Relaxed crystal structures

PtAuSn2 (P-3m1), relaxed in r2SCAN:
{"group": "P-3m1", "cell": {"a": 4.23, "c": 5.549}, "sites": [["Au", "1a", 0, 0, 0], ["Pt", "1b", 0, 0, 0.5], ["Sn", "2d", "1/3", "2/3", 0.2713]]}

NiCuSn2 (P-3m1), relaxed in r2SCAN:
{"group": "P-3m1", "cell": {"a": 4.021, "c": 5.06}, "sites": [["Cu", "1a", 0, 0, 0], ["Ni", "1b", 0, 0, 0.5], ["Sn", "2d", "1/3", "2/3", 0.2668]]}

NiAgSn2 (P-3m1), relaxed in r2SCAN:
{"group": "P-3m1", "cell": {"a": 4.107, "c": 5.429}, "sites": [["Ag", "1a", 0, 0, 0], ["Ni", "1b", 0, 0, 0.5], ["Sn", "2d", "1/3", "2/3", 0.3008]]}

LiNiSn2 (P-3m1), relaxed in r2SCAN:
{"group": "P-3m1", "cell": {"a": 4.11, "c": 5.482}, "sites": [["Li", "1a", 0, 0, 0], ["Ni", "1b", 0, 0, 0.5], ["Sn", "2d", "1/3", "2/3", 0.3121]]}

CoZnSn2 (P-3m1), relaxed in r2SCAN:
{"group": "P-3m1", "cell": {"a": 4.143, "c": 5.043}, "sites": [["Zn", "1a", 0, 0, 0], ["Co", "1b", 0, 0, 0.5], ["Sn", "2d", "1/3", "2/3", 0.2995]]}

CoZnSn2 (P-3m1), relaxed in PBEsol:
{"group": "P-3m1", "cell": {"a": 4.116, "c": 5.011}, "sites": [["Zn", "1a", 0, 0, 0], ["Co", "1b", 0, 0, 0.5], ["Sn", "2d", "1/3", "2/3", 0.2964]]}

Ni2CuAgSn4 (P-3m1), relaxed in r2SCAN:
{"group": "P-3m1", "cell": {"a": 4.065, "c": 10.483}, "sites": [["Cu", "1a", 0, 0, 0], ["Ag", "1b", 0, 0, 0.5], ["Ni", "2c", 0, 0, 0.2398], ["Sn", "2d", "1/3", "2/3", 0.1281], ["Sn", "2d", "1/3", "2/3", 0.6568]]}

Ni2CuAuSn4 (P-3m1), relaxed in PBEsol:
{"group": "P-3m1", "cell": {"a": 4.045, "c": 10.339}, "sites": [["Cu", "1a", 0, 0, 0], ["Au", "1b", 0, 0, 0.5], ["Ni", "2c", 0, 0, 0.2413], ["Sn", "2d", "1/3", "2/3", 0.1269], ["Sn", "2d", "1/3", "2/3", 0.6504]]}

NiAuSn2 (P63/mmc), no spin, relaxed in r2SCAN:
{"group": "P6_3/mmc", "cell": {"a": 4.16, "c": 10.603}, "sites": [["Ni", "2a", 0, 0, 0], ["Au", "2b", 0, 0, 0.25], ["Sn", "4f", "1/3", "2/3", 0.0992]]}

NiAuSn2 (P63/mmc), relaxed in r2SCAN:
{"group": "P6_3/mmc", "cell": {"a": 4.16, "c": 10.603}, "sites": [["Ni", "2a", 0, 0, 0], ["Au", "2b", 0, 0, 0.25], ["Sn", "4f", "1/3", "2/3", 0.0992]]}

NiCuSn2 (P63/mmc), no spin, relaxed in r2SCAN:
{"group": "P6_3/mmc", "cell": {"a": 4.079, "c": 10.184}, "sites": [["Ni", "2a", 0, 0, 0], ["Cu", "2b", 0, 0, 0.25], ["Sn", "4f", "1/3", "2/3", 0.105]]}

NiCuSn2 (P63/mmc), relaxed in r2SCAN:
{"group": "P6_3/mmc", "cell": {"a": 4.079, "c": 10.185}, "sites": [["Ni", "2a", 0, 0, 0], ["Cu", "2b", 0, 0, 0.25], ["Sn", "4f", "1/3", "2/3", 0.105]]}

V3Sn (Cmcm), no spin, relaxed in r2SCAN:
{"group": "Cmcm", "cell": {"a": 5.939, "b": 9.282, "c": 4.408}, "sites": [["V", "4c", 0, 0.1294, 0.25], ["V", "8g", 0.2322, 0.9076, 0.25], ["Sn", "4c", 0, 0.6562, 0.25]]}

NiCuSn2 (Pmma), relaxed in r2SCAN:
{"group": "Pmma", "cell": {"a": 5.031, "b": 4.021, "c": 7.014}, "sites": [["Ni", "2a", 0, 0, 0], ["Cu", "2d", 0, 0.5, 0.5], ["Sn", "2e", 0.25, 0, 0.3208], ["Sn", "2f", 0.25, 0.5, 0.8456]]}

NiCuSn2 (P63/mmc), relaxed in r2SCAN:
{"group": "P6_3/mmc", "cell": {"a": 4.046, "c": 20.329}, "sites": [["Cu", "2a", 0, 0, 0], ["Cu", "2b", 0, 0, 0.25], ["Ni", "4e", 0, 0, 0.1246], ["Sn", "4f", "1/3", "2/3", 0.0663], ["Sn", "4f", "1/3", "2/3", 0.6774]]}
